Relaxed point defects in Ni6GeP2 (P-62c)

Each is one defect in a periodic cell, named by the atoms that it adds and removes. Nearby atoms may have rearranged, and its site needn't be the most stable one. Unless it was free, the lattice is the bulk crystal's, which may come from another functional.

One interstitial H atom (Ge6HNi36P12), relaxed in r2SCAN with the lattice free:
55
Lattice="2.9434 5.1337 -6.6426 2.9571 -5.1456 -6.6456 -5.9265 -10.2733 -6.665" pbc="T T T"
H -0.691 -8.222 -16.695
Ni -0.662 -8.882 -15.086
Ni 2.142 -6.413 -14.959
Ni -0.827 -11.559 -14.934
P 0.014 -6.795 -14.866
P -0.001 -10.258 -13.328
Ni -2.322 -10.203 -13.343
Ni -1.814 -7.194 -13.338
Ni 0.611 -5.128 -13.307
Ge -2.937 -11.947 -11.713
P -2.959 -8.58 -11.657
Ge -0.013 -6.867 -11.656
Ni -3.649 -6.509 -11.683
Ni -1.479 -5.082 -11.674
Ni 2.121 -3.879 -11.665
P -0.011 -3.437 -11.67
Ge 2.945 -1.725 -11.68
Ni -0.827 -9.032 -11.64
Ni 5.075 1.268 -11.55
Ni -2.335 -10.337 -9.978
Ni -1.789 -7.214 -9.998
P -2.936 -5.263 -9.995
Ni 0.611 -5.129 -10.002
P 2.926 -5.116 -9.987
Ni -1.652 -3.16 -10.041
Ni 4.107 -3.103 -9.979
Ni 1.176 -2.028 -9.99
P -0.001 -0.021 -9.989
Ni 3.573 -0.149 -9.945
Ni -4.434 -10.369 -8.35
Ni -0.667 -8.942 -8.337
Ge -2.964 -8.582 -8.344
P -0.003 -6.867 -8.328
Ni 2.114 -6.399 -8.324
Ni -1.454 -5.237 -8.337
Ni 2.29 -3.791 -8.304
Ge 0.012 -3.432 -8.32
P 2.96 -1.725 -8.301
Ni 1.505 -0.101 -8.321
Ge 2.942 1.709 -8.348
Ni -4.745 -8.266 -6.653
Ni -1.789 -7.176 -6.682
P 2.955 -5.145 -6.654
Ni -1.806 -3.119 -6.686
P 0.01 0.003 -6.664
Ni 1.177 2.008 -6.665
Ni 0.646 -5.098 -6.638
Ni 1.164 -2.044 -6.641
Ni -3.617 -6.484 -5.03
Ni -1.447 -5.051 -5.015
P -0.022 -3.414 -5.028
Ni -0.699 -1.333 -5.022
Ni 1.501 0.087 -4.984
Ni -1.781 -3.113 -3.355
Ni 1.085 -2.016 -3.373
